Relaxed structures from a DFT study of the reaction O-SiMe3* + Al2Me6 → O-Al2Me5* + SiMe4 (inhibitor's displacement; following O-H* + SiMe3(NMe2) → O-SiMe3* + HNMe2; the grafted Si is bonded to one O of the surface) on hydroxylated α-Al2O3(0001), with 15.3 bridging OH per nm²

They can include metastable forms and reference structures, such as a clean host or a free molecule. Learned potentials proposed many of the starting structures, and made any amorphous part.

A slab (Al51C9H47O84Si), relaxed in r2SCAN+rVV10 with the first 35 atoms held:
192
Lattice="12.5758 0 0 -6.2879 10.891 0 0 0 25" pbc="T T F"
Al 0.001 0 6
Al 8.085 1.556 6
Al 3.594 3.112 6
Al -0.897 4.668 6
Al 7.187 6.224 6
Al 2.696 7.78 6
Al -1.796 9.335 6
O 11.002 0.59 6.137
O 1.299 1.069 6.137
O 3.871 1.453 6.137
O 6.511 2.146 6.137
O 9.383 2.625 6.137
O -0.621 3.009 6.137
O 2.019 3.702 6.137
O 4.892 4.181 6.137
O 7.464 4.565 6.137
O -2.472 5.258 6.137
O 0.401 5.737 6.137
O 2.972 6.121 6.137
O 5.612 6.814 6.137
O -4.091 7.293 6.137
O -1.519 7.677 6.137
O 1.121 8.369 6.137
O 3.994 8.848 6.137
O 6.565 9.233 6.137
O -3.37 9.925 6.137
O -0.498 10.404 6.137
O 2.074 10.788 6.137
Al 5.39 1.038 7.002
Al 0.899 2.594 7.002
Al 8.984 4.149 7.002
Al 4.492 5.705 7.002
Al 0.001 7.261 7.002
Al -4.49 8.817 7.002
Al 3.594 10.373 7.002
Al 2.696 0.519 7.279
Al 10.78 2.075 7.28
Al 6.289 3.632 7.28
Al 1.797 5.189 7.283
Al -2.694 6.742 7.281
Al 5.39 8.298 7.283
Al 0.899 9.854 7.28
O 4.275 0.065 8.277
O 6.79 0.56 8.275
O 9.599 0.932 8.278
O -0.215 1.622 8.28
O 2.298 2.115 8.277
O 5.106 2.489 8.277
O 7.869 3.178 8.277
O 10.382 3.671 8.275
O 0.617 4.048 8.281
O 3.375 4.737 8.286
O 5.89 5.226 8.273
O 8.7 5.601 8.278
O -1.11 6.287 8.283
O 1.401 6.783 8.285
O 4.202 7.153 8.29
O 6.971 7.845 8.278
O -3.091 8.338 8.276
O -0.28 8.71 8.28
O 2.476 9.4 8.282
O 4.992 9.894 8.278
O -4.774 10.269 8.277
Al 0.002 0 9.15
Al 8.087 1.556 9.147
Al 3.595 3.111 9.149
Al -0.897 4.664 9.148
Al 7.185 6.22 9.149
Al -1.793 9.334 9.146
Al 2.691 7.784 9.165
Al 5.391 1.036 9.608
Al 0.9 2.597 9.612
Al 8.982 4.151 9.609
Al 4.483 5.707 9.618
Al 0.001 7.26 9.617
Al -4.492 8.816 9.608
Al 3.59 10.373 9.611
O 8.359 0.119 10.46
O 11.187 0.477 10.469
O 1.113 0.966 10.467
O 3.873 1.673 10.462
O 6.697 2.036 10.46
O 9.197 2.521 10.46
O -0.625 3.235 10.454
O 2.21 3.585 10.466
O 4.712 4.075 10.462
O 7.463 4.786 10.46
O -2.282 5.149 10.461
O 0.228 5.644 10.491
O 2.951 6.34 10.499
O 5.804 6.698 10.454
O 8.298 7.186 10.462
O -1.525 7.897 10.46
O 1.305 8.247 10.49
O 3.803 8.743 10.462
O 6.566 9.459 10.459
O -3.187 9.814 10.462
O -0.684 10.298 10.456
Al 2.697 0.516 11.384
Al 10.781 2.077 11.381
Al 6.295 3.629 11.382
Al 1.81 5.171 11.42
Al -2.701 6.741 11.385
Al 5.396 8.301 11.367
Al 0.902 9.853 11.389
Al 12.554 0.021 11.724
Al 8.061 1.57 11.714
Al 3.584 3.12 11.714
Al -0.916 4.694 11.714
Al 7.165 6.244 11.722
Al -1.82 9.354 11.71
Al 2.678 7.785 11.755
O 0.627 4.211 12.533
O 4.26 7.317 12.505
O -0.279 8.877 12.547
O 6.927 0.443 12.589
H 4.832 0.593 12.639
O 9.608 1.106 12.556
O -0.42 1.548 12.625
O 2.456 1.999 12.617
H 0.338 2.158 12.633
O 5.124 2.651 12.565
O 7.671 3.094 12.627
O -2.047 3.564 12.594
H 8.427 3.707 12.627
O 3.189 4.635 12.617
O 6.049 5.108 12.617
H 3.93 5.264 12.639
O 8.709 5.766 12.553
O -1.321 6.213 12.629
H -0.602 6.867 12.619
O 6.771 7.771 12.619
O -2.952 8.228 12.594
H 7.535 8.373 12.64
O 2.28 9.323 12.631
O 5.147 9.781 12.617
H 3.034 9.938 12.645
O -4.766 10.44 12.567
O -2.215 10.874 12.623
O 1.634 6.692 12.822
H 2.87 1.696 13.43
H -1.699 3.287 13.444
H 6.465 4.819 13.434
H 4.477 7.454 13.424
H -2.614 7.957 13.45
H 5.56 9.448 13.418
H 7.263 0.219 13.462
H 9.728 1.36 13.471
H 5.283 2.924 13.468
H 0.822 4.364 13.456
H 8.9 5.908 13.48
H -0.155 9.157 13.453
H -4.597 10.694 13.473
Si 1.657 6.715 14.469
H 2.015 4.238 14.89
H -0.677 7.561 14.873
H 3.513 8.339 14.925
H 2.404 10.706 14.864
H 8.106 1.487 15.011
H 8.902 3.971 15.044
H -2.289 5.058 15.032
H 4.093 6.657 15.131
H 11.412 1.123 15.192
H 0.325 4.723 15.247
H 0.529 8.847 15.175
C 1.376 5.033 15.28
C 3.245 7.335 15.266
C 0.321 7.777 15.259
H -0.616 2.688 15.475
C 8.409 0.598 15.576
C 9.585 4.531 15.691
C -1.029 1.829 16.025
H 7.515 0.238 16.1
H 8.994 5.3 16.203
H 1.617 5.153 16.34
H 3.063 7.403 16.343
H 0.313 7.549 16.329
H -0.203 1.455 16.635
Al 9.828 0.926 16.885
Al 10.519 3.419 17.008
H 4.773 9.624 17.348
H -0.197 4.972 17.876
C 4.248 10.357 17.97
H 8.232 1.739 18.228
C 9.114 2.393 18.248
H 8.639 3.383 18.257
C -0.82 4.187 18.311
H 3.453 9.812 18.486
H -0.147 3.445 18.75
H 4.956 10.696 18.733
H -1.37 4.645 19.14
H 9.589 2.257 19.221

A slab (Al51C9H47O84Si), relaxed in r2SCAN+rVV10 with the first 35 atoms held:
192
Lattice="12.5758 0 0 -6.2879 10.891 0 0 0 25" pbc="T T F"
Al 0.001 0 6
Al 8.085 1.556 6
Al 3.594 3.112 6
Al -0.897 4.668 6
Al 7.187 6.224 6
Al 2.696 7.78 6
Al -1.796 9.335 6
O 11.002 0.59 6.137
O 1.299 1.069 6.137
O 3.871 1.453 6.137
O 6.511 2.146 6.137
O 9.383 2.625 6.137
O -0.621 3.009 6.137
O 2.019 3.702 6.137
O 4.892 4.181 6.137
O 7.464 4.565 6.137
O -2.472 5.258 6.137
O 0.401 5.737 6.137
O 2.972 6.121 6.137
O 5.612 6.814 6.137
O -4.091 7.293 6.137
O -1.519 7.677 6.137
O 1.121 8.369 6.137
O 3.994 8.848 6.137
O 6.565 9.233 6.137
O -3.37 9.925 6.137
O -0.498 10.404 6.137
O 2.074 10.788 6.137
Al 5.39 1.038 7.002
Al 0.899 2.594 7.002
Al 8.984 4.149 7.002
Al 4.492 5.705 7.002
Al 0.001 7.261 7.002
Al -4.49 8.817 7.002
Al 3.594 10.373 7.002
Al 2.696 0.519 7.279
Al 10.78 2.075 7.28
Al 6.289 3.631 7.281
Al 1.798 5.188 7.283
Al -2.694 6.742 7.281
Al 5.39 8.298 7.282
Al 0.899 9.855 7.281
O 4.276 0.065 8.278
O 6.789 0.56 8.277
O 9.598 0.933 8.278
O -0.215 1.623 8.276
O 2.298 2.115 8.274
O 5.107 2.489 8.278
O 7.869 3.177 8.281
O 10.381 3.672 8.276
O 0.616 4.048 8.279
O 3.377 4.737 8.285
O 5.89 5.225 8.274
O 8.7 5.601 8.279
O -1.111 6.287 8.284
O 1.401 6.784 8.286
O 4.202 7.153 8.29
O 6.971 7.844 8.278
O -3.091 8.338 8.276
O -0.28 8.71 8.281
O 2.475 9.4 8.282
O 4.992 9.893 8.276
O -4.774 10.268 8.276
Al 0.002 0.001 9.145
Al 3.594 3.11 9.148
Al 7.185 6.22 9.148
Al -1.792 9.334 9.145
Al 8.086 1.554 9.153
Al -0.897 4.663 9.15
Al 2.692 7.784 9.166
Al 5.391 1.038 9.609
Al 0.899 2.597 9.61
Al 8.981 4.149 9.611
Al 4.483 5.705 9.618
Al 0.001 7.259 9.616
Al -4.492 8.817 9.606
Al 3.591 10.374 9.611
O -0.628 3.234 10.45
O 8.36 0.119 10.462
O 11.189 0.48 10.46
O 1.113 0.964 10.458
O 3.872 1.672 10.459
O 6.698 2.032 10.469
O 9.197 2.52 10.466
O 2.214 3.588 10.455
O 4.712 4.075 10.465
O 7.465 4.788 10.465
O -2.286 5.148 10.468
O 0.225 5.643 10.489
O 2.95 6.338 10.501
O 5.804 6.699 10.454
O 8.299 7.19 10.464
O -1.523 7.898 10.46
O 1.304 8.245 10.492
O 3.8 8.742 10.46
O 6.566 9.457 10.455
O -3.188 9.812 10.465
O -0.681 10.299 10.458
Al 2.695 0.516 11.387
Al 10.782 2.076 11.384
Al 6.295 3.628 11.386
Al 1.808 5.165 11.414
Al -2.699 6.742 11.381
Al 5.393 8.303 11.364
Al 0.905 9.853 11.385
Al 12.556 0.021 11.712
Al 8.068 1.575 11.728
Al 3.584 3.116 11.712
Al -0.919 4.692 11.719
Al 7.163 6.246 11.719
Al -1.819 9.358 11.708
Al 2.672 7.779 11.758
O 0.631 4.202 12.513
O 4.258 7.321 12.503
O 6.947 0.438 12.615
H 4.814 0.609 12.648
O 9.615 1.105 12.556
O -0.411 1.548 12.618
O 2.438 2.003 12.585
H 0.347 2.158 12.609
O 5.123 2.646 12.562
O 7.666 3.1 12.628
O -2.04 3.563 12.607
O 3.181 4.627 12.625
O 6.045 5.112 12.62
H 3.925 5.251 12.644
O 8.706 5.772 12.568
O -1.318 6.217 12.631
H -0.593 6.864 12.613
O 6.769 7.773 12.62
O -2.938 8.226 12.613
H 7.521 8.389 12.636
O -0.277 8.882 12.55
O 2.286 9.321 12.636
O 5.135 9.787 12.592
H 3.049 9.925 12.633
O -4.774 10.436 12.57
O -2.217 10.874 12.619
H 8.426 3.705 12.65
O 1.625 6.679 12.819
H 7.344 0.159 13.443
H -1.677 3.261 13.443
H 0.833 4.306 13.44
H 6.467 4.807 13.428
H 4.486 7.436 13.421
H -2.524 7.931 13.428
H 5.512 9.5 13.427
H 9.814 1.247 13.482
H 2.748 1.753 13.46
H 5.278 2.892 13.473
H 8.868 6.038 13.473
H -0.158 9.179 13.451
H -4.624 10.746 13.464
Si 1.652 6.653 14.466
H 3.003 0.314 14.912
H 4.099 6.193 14.899
H 11.435 0.751 14.98
H -0.462 7.896 15.026
H 0.955 8.987 15.023
H 1.446 1.182 15.065
H 1.619 4.182 15.07
H -0.036 4.865 15.075
H 3.697 7.928 15.109
H 3.79 10.529 15.109
H -5.054 8.842 15.216
C 1.018 5.072 15.281
C 3.345 6.901 15.252
C 0.598 7.984 15.273
H 5.895 8.512 15.522
C 2.286 0.747 15.621
C 10.769 0.257 15.695
H 2.8 1.582 16.111
C 6.815 8.787 16.057
H 10.165 1.032 16.182
H 3.24 6.755 16.33
H 1.095 5.245 16.358
H 0.685 7.876 16.358
H 7.073 7.903 16.646
Al -4.585 10.318 16.946
Al 5.417 10.064 17.033
H -2.651 8.717 17.433
H 3.604 8.456 17.9
C -3.287 9.363 18.047
H 1.157 1.161 18.25
C 0.363 0.402 18.273
H -0.532 1.039 18.261
C 4.454 8.981 18.343
H -2.614 10.048 18.572
H 5.087 8.228 18.822
H -3.754 8.726 18.804
H 4.051 9.61 19.144
H -5.883 10.818 19.255

A slab (Al51C9H47O84Si), relaxed in r2SCAN+rVV10 with the first 35 atoms held:
192
Lattice="12.5758 0 0 -6.2879 10.891 0 0 0 25" pbc="T T F"
Al 0.001 0 6
Al 8.085 1.556 6
Al 3.594 3.112 6
Al -0.897 4.668 6
Al 7.187 6.224 6
Al 2.696 7.78 6
Al -1.796 9.335 6
O 11.002 0.59 6.137
O 1.299 1.069 6.137
O 3.871 1.453 6.137
O 6.511 2.146 6.137
O 9.383 2.625 6.137
O -0.621 3.009 6.137
O 2.019 3.702 6.137
O 4.892 4.181 6.137
O 7.464 4.565 6.137
O -2.472 5.258 6.137
O 0.401 5.737 6.137
O 2.972 6.121 6.137
O 5.612 6.814 6.137
O -4.091 7.293 6.137
O -1.519 7.677 6.137
O 1.121 8.369 6.137
O 3.994 8.848 6.137
O 6.565 9.233 6.137
O -3.37 9.925 6.137
O -0.498 10.404 6.137
O 2.074 10.788 6.137
Al 5.39 1.038 7.002
Al 0.899 2.594 7.002
Al 8.984 4.149 7.002
Al 4.492 5.705 7.002
Al 0.001 7.261 7.002
Al -4.49 8.817 7.002
Al 3.594 10.373 7.002
Al 2.696 0.519 7.279
Al 10.78 2.075 7.28
Al 6.289 3.632 7.281
Al 1.797 5.188 7.283
Al -2.695 6.742 7.28
Al 5.39 8.298 7.283
Al 0.899 9.855 7.28
O 4.277 0.065 8.275
O 6.791 0.56 8.276
O 9.598 0.933 8.279
O -0.215 1.622 8.28
O 2.298 2.115 8.275
O 5.107 2.489 8.277
O 7.869 3.178 8.28
O 10.381 3.671 8.276
O 0.616 4.047 8.28
O 3.375 4.737 8.285
O 5.89 5.225 8.274
O 8.7 5.6 8.279
O -1.111 6.287 8.283
O 1.401 6.784 8.286
O 4.201 7.153 8.29
O 6.97 7.845 8.277
O -3.091 8.338 8.274
O -0.28 8.711 8.279
O 2.475 9.401 8.283
O 4.991 9.894 8.278
O -4.774 10.269 8.277
Al 3.595 3.11 9.148
Al -0.897 4.663 9.149
Al 7.184 6.221 9.149
Al -1.793 9.334 9.142
Al 0.002 -0.001 9.15
Al 8.087 1.556 9.151
Al 2.692 7.784 9.167
Al 5.392 1.038 9.608
Al 0.898 2.596 9.611
Al 8.98 4.151 9.61
Al 4.482 5.706 9.618
Al 0.001 7.26 9.615
Al -4.492 8.817 9.607
Al 3.591 10.373 9.612
O 8.363 0.121 10.465
O 11.187 0.478 10.468
O 1.112 0.966 10.467
O 3.872 1.67 10.457
O 6.699 2.033 10.465
O 9.199 2.522 10.465
O -0.627 3.235 10.451
O 2.212 3.583 10.462
O 4.709 4.075 10.462
O 7.463 4.787 10.465
O -2.286 5.147 10.467
O 0.226 5.643 10.488
O 2.949 6.338 10.503
O 5.802 6.699 10.455
O 8.297 7.186 10.459
O -1.524 7.897 10.456
O 1.304 8.246 10.491
O 3.801 8.742 10.463
O 6.565 9.458 10.456
O -3.182 9.818 10.453
O -0.68 10.3 10.457
Al 2.697 0.515 11.38
Al 10.782 2.078 11.381
Al 6.292 3.629 11.389
Al 1.807 5.167 11.415
Al -2.7 6.74 11.385
Al 5.393 8.302 11.368
Al 0.905 9.853 11.385
Al 12.556 0.022 11.725
Al 8.065 1.578 11.722
Al 3.584 3.118 11.712
Al -0.917 4.696 11.717
Al 7.161 6.243 11.72
Al -1.817 9.353 11.701
Al 2.673 7.782 11.76
O 0.633 4.199 12.517
O 4.256 7.325 12.512
O -0.279 8.879 12.546
O 6.941 0.441 12.611
H 4.831 0.591 12.641
O 9.609 1.108 12.568
O -0.418 1.55 12.624
O 2.463 1.992 12.617
H 0.337 2.163 12.623
O 5.126 2.649 12.551
O 7.667 3.1 12.628
O -2.033 3.562 12.613
H 8.419 3.715 12.649
O 3.177 4.628 12.626
O 6.038 5.113 12.615
H 3.922 5.252 12.647
O 8.704 5.769 12.568
O -1.323 6.216 12.628
H -0.61 6.876 12.623
O 6.772 7.773 12.618
O -2.958 8.23 12.57
H 7.533 8.379 12.616
O 2.285 9.325 12.632
O 5.144 9.783 12.607
H 3.047 9.93 12.647
O -4.761 10.433 12.551
O -2.212 10.868 12.627
O 1.622 6.689 12.822
H 7.338 0.16 13.439
H 2.903 1.697 13.419
H -1.631 3.267 13.434
H 0.83 4.341 13.44
H 6.433 4.812 13.437
H 4.48 7.426 13.434
H -0.165 9.171 13.45
H 5.532 9.461 13.424
H 9.772 1.38 13.471
H 5.264 2.872 13.473
H 8.874 6.023 13.475
H -2.682 8.01 13.462
H -4.559 10.599 13.471
Si 1.636 6.688 14.47
H 1.3 1.402 14.896
H 4.036 6.053 14.899
H -3.131 9.643 14.899
H 3.624 3.325 15.017
H -0.193 5.021 14.986
H -4.611 8.683 15.002
H 1.047 9.069 14.964
H 4.349 1.706 15.078
H 1.414 4.242 15.132
H -0.409 8.03 15.07
H 3.774 7.796 15.189
C 0.852 5.17 15.273
C 3.333 6.798 15.276
C 0.665 8.091 15.265
C -3.825 9.16 15.597
C 4.014 2.553 15.689
H 0.177 0.528 15.886
C 1.025 1.227 15.939
H -3.272 8.353 16.094
H 4.904 2.969 16.174
H 0.516 2.135 16.289
H 0.861 5.37 16.349
H 3.204 6.611 16.347
H 0.796 8.013 16.349
Al -4.476 10.414 16.948
Al 2.713 1.949 17.023
H -1.851 10.772 17.16
C 3.631 0.204 17.822
H 5.881 9.558 17.921
H 1.507 3.916 18.171
C 6.824 9.921 18.344
H 4.058 0.95 18.506
C 2.089 3.055 18.51
H -2.858 10.268 18.516
H 7.203 9.117 18.983
H -6.003 10.757 19.004
H 2.923 3.453 19.097
H 1.453 2.495 19.202

A slab (Al51C9H47O84Si), relaxed in r2SCAN+rVV10 with the first 35 atoms held:
192
Lattice="12.5758 0 0 -6.2879 10.891 0 0 0 25" pbc="T T F"
Al 0.001 0 6
Al 8.085 1.556 6
Al 3.594 3.112 6
Al -0.897 4.668 6
Al 7.187 6.224 6
Al 2.696 7.78 6
Al -1.796 9.335 6
O 11.002 0.59 6.137
O 1.299 1.069 6.137
O 3.871 1.453 6.137
O 6.511 2.146 6.137
O 9.383 2.625 6.137
O -0.621 3.009 6.137
O 2.019 3.702 6.137
O 4.892 4.181 6.137
O 7.464 4.565 6.137
O -2.472 5.258 6.137
O 0.401 5.737 6.137
O 2.972 6.121 6.137
O 5.612 6.814 6.137
O -4.091 7.293 6.137
O -1.519 7.677 6.137
O 1.121 8.369 6.137
O 3.994 8.848 6.137
O 6.565 9.233 6.137
O -3.37 9.925 6.137
O -0.498 10.404 6.137
O 2.074 10.788 6.137
Al 5.39 1.038 7.002
Al 0.899 2.594 7.002
Al 8.984 4.149 7.002
Al 4.492 5.705 7.002
Al 0.001 7.261 7.002
Al -4.49 8.817 7.002
Al 3.594 10.373 7.002
Al 2.696 0.52 7.279
Al 10.78 2.074 7.28
Al 6.289 3.631 7.28
Al 1.798 5.188 7.284
Al -2.694 6.742 7.28
Al 5.39 8.299 7.282
Al 0.9 9.854 7.281
O 4.276 0.065 8.277
O 6.79 0.56 8.276
O 9.598 0.932 8.278
O -0.215 1.622 8.279
O 2.298 2.115 8.276
O 5.107 2.488 8.277
O 7.869 3.177 8.28
O 10.381 3.671 8.276
O 0.616 4.048 8.28
O 3.375 4.737 8.285
O 5.89 5.226 8.273
O 8.701 5.601 8.277
O -1.11 6.287 8.284
O 1.401 6.784 8.286
O 4.202 7.153 8.29
O 6.97 7.846 8.276
O -3.09 8.339 8.275
O -0.279 8.711 8.28
O 2.476 9.4 8.283
O 4.992 9.894 8.278
O -4.774 10.269 8.278
Al 0.001 0.001 9.15
Al 3.595 3.11 9.148
Al 7.186 6.222 9.144
Al -1.792 9.334 9.145
Al 8.087 1.555 9.151
Al -0.896 4.663 9.15
Al 2.693 7.784 9.167
Al 5.391 1.038 9.609
Al 0.899 2.596 9.612
Al 8.982 4.149 9.608
Al 4.483 5.706 9.617
Al 0.003 7.259 9.616
Al -4.493 8.82 9.606
Al 3.591 10.372 9.612
O 8.361 0.119 10.463
O 11.188 0.478 10.465
O 1.113 0.967 10.466
O 3.872 1.671 10.46
O 6.699 2.032 10.468
O 9.198 2.519 10.463
O -0.627 3.235 10.452
O 2.212 3.585 10.464
O 4.712 4.074 10.458
O 7.466 4.787 10.46
O -2.284 5.148 10.463
O 0.226 5.643 10.492
O 2.951 6.339 10.501
O 5.804 6.701 10.452
O 8.299 7.192 10.456
O -1.523 7.898 10.458
O 1.304 8.246 10.492
O 3.8 8.742 10.463
O 6.566 9.458 10.459
O -3.187 9.815 10.463
O -0.681 10.3 10.458
Al 2.695 0.517 11.385
Al 10.782 2.075 11.384
Al 6.293 3.628 11.383
Al 1.81 5.168 11.42
Al -2.699 6.742 11.372
Al 5.394 8.302 11.37
Al 0.904 9.853 11.387
Al 12.553 0.022 11.723
Al 8.069 1.574 11.724
Al 3.587 3.118 11.714
Al -0.917 4.691 11.719
Al 7.163 6.244 11.709
Al -1.82 9.359 11.707
Al 2.674 7.782 11.759
O 0.63 4.207 12.524
O 4.258 7.317 12.508
O -0.28 8.88 12.547
O 6.946 0.441 12.615
H 4.824 0.601 12.648
O 9.612 1.103 12.563
O -0.42 1.548 12.623
O 2.455 1.999 12.615
H 0.337 2.157 12.633
O 5.124 2.65 12.562
O 7.674 3.102 12.624
O -2.045 3.566 12.599
H 8.43 3.715 12.635
O 3.191 4.634 12.617
O 6.045 5.112 12.604
H 3.933 5.26 12.637
O 8.706 5.776 12.557
O -1.322 6.215 12.629
H -0.598 6.863 12.615
O 6.774 7.765 12.624
O -2.944 8.226 12.602
H 7.526 8.381 12.643
O 2.279 9.321 12.638
O 5.141 9.779 12.603
O -4.768 10.437 12.566
O -2.215 10.875 12.624
H 3.037 9.932 12.652
O 1.629 6.683 12.822
H 7.345 0.158 13.441
H 2.865 1.705 13.433
H -1.697 3.266 13.442
H 6.435 4.797 13.423
H 8.844 6.127 13.436
H 4.472 7.46 13.427
H -2.552 7.956 13.436
H 5.519 9.482 13.434
H 9.782 1.33 13.479
H 5.268 2.906 13.475
H 0.831 4.314 13.452
H -0.162 9.167 13.452
H -4.605 10.699 13.472
Si 1.647 6.674 14.47
H 8.974 2.634 14.885
H 2.009 4.213 14.931
H -0.662 7.58 14.885
H 6.56 3.193 15.029
H 3.526 8.259 14.974
H 5.202 4.338 15.139
H 4.089 6.562 15.091
H 0.295 4.648 15.206
H 9.421 5.421 15.203
H 7.824 6.039 15.231
H 0.575 8.839 15.165
C 1.331 4.997 15.279
C 3.252 7.243 15.272
C 0.343 7.774 15.264
H 10.668 2.442 15.39
C 5.917 3.747 15.723
C 9.636 2.527 15.751
C 8.631 5.719 15.909
H 9.399 1.571 16.229
H 5.325 3.008 16.274
H 1.522 5.133 16.348
H 0.336 7.557 16.337
H -3.6 6.618 16.426
H 3.091 7.26 16.354
Al 6.97 4.87 16.94
Al 9.423 4.049 16.973
H 5.788 7.113 17.29
H -0.934 5.263 17.357
C -1.686 4.811 18.011
C 6.198 6.346 17.955
C 7.901 3.621 18.397
H 8.505 2.711 18.517
H 6.886 3.207 18.468
H -1.167 4.056 18.609
H 5.373 6.013 18.591
H 6.928 6.838 18.605
H -2.024 5.592 18.698
H 8.064 4.227 19.29

A slab (Al51C5H35O84), relaxed in r2SCAN+rVV10 with the first 35 atoms held:
175
Lattice="12.5758 0 0 -6.2879 10.891 0 0 0 25" pbc="T T F"
Al 0.001 0 6
Al 8.085 1.556 6
Al 3.594 3.112 6
Al -0.897 4.668 6
Al 7.187 6.224 6
Al 2.696 7.78 6
Al -1.796 9.335 6
O 11.002 0.59 6.137
O 1.299 1.069 6.137
O 3.871 1.453 6.137
O 6.511 2.146 6.137
O 9.383 2.625 6.137
O -0.621 3.009 6.137
O 2.019 3.702 6.137
O 4.892 4.181 6.137
O 7.464 4.565 6.137
O -2.472 5.258 6.137
O 0.401 5.737 6.137
O 2.972 6.121 6.137
O 5.612 6.814 6.137
O -4.091 7.293 6.137
O -1.519 7.677 6.137
O 1.121 8.369 6.137
O 3.994 8.848 6.137
O 6.565 9.233 6.137
O -3.37 9.925 6.137
O -0.498 10.404 6.137
O 2.074 10.788 6.137
Al 5.39 1.038 7.002
Al 0.899 2.594 7.002
Al 8.984 4.149 7.002
Al 4.492 5.705 7.002
Al 0.001 7.261 7.002
Al -4.49 8.817 7.002
Al 3.594 10.373 7.002
Al 2.695 0.518 7.283
Al 10.78 2.073 7.28
Al 6.29 3.63 7.281
Al 1.798 5.189 7.281
Al -2.695 6.743 7.279
Al 5.39 8.299 7.281
Al 0.9 9.854 7.28
O 4.276 0.067 8.283
O 6.788 0.557 8.277
O 9.598 0.931 8.278
O -0.213 1.623 8.279
O 2.298 2.123 8.288
O 5.108 2.49 8.284
O 7.868 3.175 8.28
O 10.379 3.669 8.272
O 0.62 4.047 8.285
O 3.379 4.729 8.285
O 5.889 5.222 8.281
O 8.697 5.598 8.277
O -1.118 6.29 8.274
O 1.401 6.784 8.279
O 4.207 7.153 8.279
O 6.971 7.844 8.278
O -3.093 8.339 8.276
O -0.285 8.712 8.281
O 2.476 9.4 8.278
O 4.993 9.895 8.275
O -4.772 10.271 8.277
Al 0.003 0 9.149
Al -0.907 4.666 9.14
Al 7.189 6.222 9.15
Al 8.087 1.55 9.152
Al 3.601 3.11 9.155
Al 2.699 7.784 9.16
Al -1.799 9.334 9.155
Al 5.391 1.029 9.614
Al 0.899 2.598 9.617
Al 8.976 4.145 9.612
Al 4.495 5.703 9.609
Al -0.011 7.275 9.603
Al -4.49 8.814 9.611
Al 3.592 10.371 9.612
O -0.63 3.232 10.446
O 0.195 5.643 10.443
O 8.361 0.114 10.464
O 11.19 0.478 10.463
O 1.119 0.971 10.47
O 3.864 1.674 10.462
O 6.699 2.026 10.461
O 9.198 2.514 10.463
O 2.218 3.612 10.505
O 4.697 4.08 10.497
O 7.456 4.783 10.464
O -2.295 5.141 10.463
O 2.977 6.325 10.466
O 5.8 6.699 10.458
O 8.3 7.182 10.46
O -1.527 7.897 10.463
O 1.307 8.238 10.478
O 3.802 8.74 10.453
O 6.568 9.463 10.453
O -3.184 9.809 10.466
O -0.679 10.291 10.47
Al 1.745 5.231 11.328
Al 2.699 0.504 11.392
Al 10.781 2.069 11.387
Al 6.301 3.613 11.386
Al -2.696 6.733 11.4
Al 5.393 8.309 11.365
Al 0.91 9.84 11.395
Al 12.559 0.026 11.723
Al 8.068 1.565 11.725
Al 3.581 3.096 11.734
Al -0.927 4.676 11.707
Al 7.162 6.243 11.718
Al -1.809 9.342 11.729
Al 2.665 7.762 11.755
O 5.136 2.629 12.546
O 0.644 4.197 12.506
O 4.258 7.352 12.533
O 6.941 0.433 12.607
H 4.832 0.585 12.648
O 9.609 1.095 12.564
O -0.42 1.547 12.621
O 2.457 1.994 12.63
H 0.329 2.167 12.646
O 7.667 3.095 12.618
O -2.042 3.553 12.603
H 8.42 3.71 12.649
O 6.024 5.109 12.615
O 8.696 5.765 12.568
O -1.313 6.192 12.62
O 6.77 7.775 12.602
O -2.948 8.218 12.601
H 7.533 8.378 12.629
O -0.264 8.852 12.564
O 2.275 9.302 12.632
O 5.147 9.789 12.604
O -4.764 10.434 12.563
O -2.214 10.866 12.625
H 4.22 5.072 12.695
O 1.704 6.559 12.694
H -0.569 6.816 12.663
H 3.035 9.908 12.654
O 3.346 4.617 12.815
H 0.674 4.413 13.447
H 4.409 7.656 13.427
H 5.544 9.499 13.43
H 7.306 0.162 13.453
H 9.786 1.322 13.476
H 2.841 1.699 13.459
H 5.328 2.779 13.475
H -1.681 3.283 13.451
H 6.399 4.811 13.45
H 8.824 6.003 13.488
H -2.633 7.956 13.469
H -0.085 9.059 13.481
H -4.593 10.654 13.478
Al 2.466 5.716 14.05
H 4.878 6.165 14.742
H 7.303 6.901 14.786
H 6.503 3.325 15.006
H 0.118 4.917 15.111
H 4.754 3.49 15.315
C 1.194 4.823 15.301
C 3.933 6.398 15.252
H 1.403 3.757 15.448
H 3.935 7.456 15.527
H 8.401 5.836 15.685
C 5.752 3.607 15.755
C 7.514 6.477 15.773
H 3.797 5.825 16.177
H 1.348 5.292 16.279
H 7.79 7.31 16.427
Al 6.011 5.426 16.501
H 5.82 2.857 16.55
C 5.423 5.765 18.339
H 5.218 6.824 18.52
H 4.525 5.207 18.617
H 6.205 5.476 19.05
